Relaxed surfaces of Fe5Ni7 (C2/m)

Miller indices refer to the conventional cell with roughly a = 10.6 Å, b = 3.5 Å, c = 7.2 Å, beta = 90.5°. A slab's termination, or an adsorbate's site, needn't be the most stable one. Unless it was free, the lattice is the bulk crystal's, which may come from another functional.

A (312) slab (30 Fe and 42 Ni atoms, net moment 117.8 μB), relaxed in r2SCAN:
72
Lattice="7.4333 0 0 -2.6896 8.7949 0 0 0 24.3606" pbc="T T F"
Fe 5.912 3.487 7.029
Fe 2.102 5.609 7.023
Fe -1.661 7.742 7.008
Fe 4.803 1.144 7.077
Ni -0.212 1.242 7.131
Fe 2.198 1.285 7.068
Ni 0.956 3.446 7.156
Ni 3.471 3.395 7.154
Ni -0.336 5.637 7.156
Ni 4.614 5.625 7.161
Ni 3.336 7.791 7.175
Ni 0.835 7.86 7.161
Ni 1.043 2.03 9.12
Ni 5.968 2.035 9.09
Fe 3.489 2.05 9.136
Fe -0.264 4.205 9.109
Ni 2.235 4.231 9.099
Ni 4.725 4.197 9.11
Ni -1.542 6.421 9.114
Ni 0.968 6.41 9.128
Fe 3.409 6.353 9.108
Fe -0.36 8.539 9.117
Ni 2.104 8.635 9.133
Fe 4.553 8.683 9.108
Fe 1.043 4.964 11.142
Ni 3.58 0.625 11.153
Ni 6.075 0.624 11.156
Fe 1.11 0.664 11.176
Ni -0.158 2.821 11.172
Ni 2.314 2.816 11.154
Fe 4.796 2.81 11.159
Ni -1.435 5.008 11.176
Ni 3.518 5.003 11.168
Ni -0.264 7.209 11.165
Fe 4.724 7.15 11.161
Fe 2.172 7.278 11.169
Ni -0.085 1.404 13.189
Fe 2.394 1.415 13.202
Ni 4.876 1.409 13.206
Ni 1.115 3.601 13.205
Ni 3.611 3.599 13.207
Fe 6.081 3.561 13.185
Fe 2.329 5.742 13.191
Ni 4.765 5.811 13.196
Fe -0.223 5.869 13.199
Ni -1.498 8.011 13.185
Ni 0.983 8.016 13.192
Fe 3.458 8.056 13.218
Fe 3.701 2.174 15.224
Ni 6.148 2.195 15.24
Ni 2.397 4.385 15.228
Fe 4.861 4.48 15.244
Ni -1.39 6.599 15.246
Ni 3.532 6.61 15.233
Fe 0.021 0.019 15.251
Ni 2.465 0.027 15.251
Ni 1.223 2.189 15.271
Fe -0.052 4.336 15.253
Fe 1.092 6.667 15.253
Ni 2.266 8.789 15.262
Ni 3.72 0.83 17.206
Ni 6.235 0.779 17.205
Ni -0.031 2.983 17.23
Ni 1.165 5.229 17.185
Ni 3.666 5.16 17.2
Ni -0.113 7.395 17.2
Ni 4.837 7.383 17.205
Fe 1.279 0.737 17.332
Fe 4.992 2.94 17.292
Fe 2.388 3.08 17.284
Fe 2.398 7.411 17.337
Fe -1.271 5.277 17.353

A (31-2) slab (30 Fe and 42 Ni atoms, net moment 117.8 μB), relaxed in r2SCAN:
72
Lattice="7.4333 0 0 2.5897 8.7403 0 0 0 24.5124" pbc="T T F"
Ni 4.959 0.015 7.135
Fe 7.478 4.423 7.088
Ni 3.806 6.541 7.144
Ni 6.255 6.565 7.133
Ni 5.095 8.731 7.126
Fe 0.025 0.015 7.179
Fe 1.313 2.185 7.224
Ni 3.798 2.167 7.183
Ni 6.243 2.192 7.169
Ni 5.041 4.348 7.167
Fe 2.601 4.357 7.197
Fe 8.746 6.603 7.156
Fe 5.05 5.777 9.111
Fe 6.358 7.979 9.131
Ni 2.55 1.367 9.167
Fe 5.033 1.38 9.186
Ni 7.523 1.4 9.19
Fe 6.317 3.528 9.211
Ni 1.359 3.576 9.194
Ni 3.835 3.578 9.184
Fe 7.602 5.721 9.235
Ni 2.61 5.762 9.175
Ni 8.826 7.937 9.156
Ni 3.886 7.953 9.168
Fe 1.359 0.631 11.197
Ni 3.831 0.585 11.223
Ni 6.319 0.596 11.227
Fe 2.642 2.78 11.227
Ni 5.121 2.793 11.23
Ni 7.59 2.774 11.238
Ni 6.391 4.963 11.235
Ni 8.882 4.98 11.245
Ni 7.656 7.15 11.225
Fe 2.664 7.179 11.172
Fe 3.921 4.932 11.27
Fe 5.217 7.127 11.291
Fe 6.395 2.016 13.243
Fe 7.688 8.561 13.221
Ni 1.434 1.968 13.268
Ni 3.924 1.985 13.277
Ni 2.726 4.174 13.275
Ni 5.194 4.155 13.282
Fe 7.673 4.168 13.285
Fe 8.957 6.318 13.316
Ni 3.997 6.352 13.285
Ni 6.484 6.363 13.289
Fe 2.808 8.509 13.341
Ni 5.249 8.539 13.287
Fe 2.714 1.227 15.277
Ni 7.706 1.186 15.337
Ni 1.523 3.372 15.319
Fe 3.999 3.42 15.301
Ni 6.48 3.37 15.329
Ni 2.792 5.549 15.323
Fe 5.283 5.568 15.326
Ni 7.766 5.581 15.346
Ni 9.02 7.736 15.344
Fe 5.266 1.171 15.401
Fe 6.548 7.71 15.382
Ni 4.079 7.751 15.356
Ni 5.275 2.6 17.346
Fe 7.715 2.591 17.316
Fe 1.569 4.763 17.288
Ni 4.073 4.756 17.343
Ni 6.518 4.781 17.329
Fe 2.857 6.933 17.334
Fe 1.57 0.345 17.357
Ni 4.061 0.383 17.379
Ni 6.51 0.407 17.369
Fe 2.838 2.525 17.424
Ni 5.357 6.933 17.377
Ni 7.81 6.957 17.387

A (001) slab (10 Fe and 14 Ni atoms, net moment 39.2 μB), relaxed in r2SCAN with the first 12 atoms held:
24
Lattice="3.4464 0 0 -1.7232 5.3412 0 0 0 26.8583" pbc="T T F"
Ni 0 1.788 10.742
Ni 0 5.334 10.735
Fe 1.723 3.56 10.786
Fe 0 0 12.545
Ni 0 3.554 12.537
Ni 1.723 1.788 12.554
Fe 0 1.781 14.305
Ni 1.723 3.553 14.349
Ni 1.723 0.007 14.356
Fe 0 3.579 16.106
Fe 1.723 1.693 16.219
Ni 1.723 5.306 16.162
Fe 0 1.82 7.019
Ni 1.723 0.043 7.198
Ni 1.723 3.575 7.202
Ni 0 0.047 8.947
Fe 0 3.621 8.875
Fe 1.723 1.751 8.959
Ni 0 1.696 17.973
Fe 1.723 3.503 18.022
Ni 0 5.272 17.999
Ni 1.723 1.733 19.705
Ni 0 3.511 19.706
Fe 1.723 5.331 19.803

A (100) slab (10 Fe and 14 Ni atoms, net moment 39.8 μB), relaxed in r2SCAN:
24
Lattice="3.4464 0 0 0 7.2349 0 0 0 23.0771" pbc="T T F"
Fe 0 1.652 7.094
Fe 1.723 3.781 7.125
Ni 0 5.456 7.2
Ni 1.723 7.194 7.16
Ni 1.723 1.832 8.793
Ni 0 3.601 8.811
Fe 0 0.018 8.876
Ni 1.723 5.396 8.914
Ni 0 1.83 10.632
Fe 1.723 3.573 10.593
Ni 1.723 0.008 10.66
Fe 0 5.49 10.674
Ni 0 0.043 12.417
Fe 1.723 1.796 12.403
Ni 1.723 5.457 12.445
Fe 0 3.714 12.484
Fe 1.723 0.033 14.201
Ni 0 1.89 14.163
Ni 1.723 3.685 14.267
Ni 0 5.454 14.284
Ni 0 0.092 15.917
Ni 1.723 1.83 15.877
Fe 0 3.505 15.952
Fe 1.723 5.634 15.983
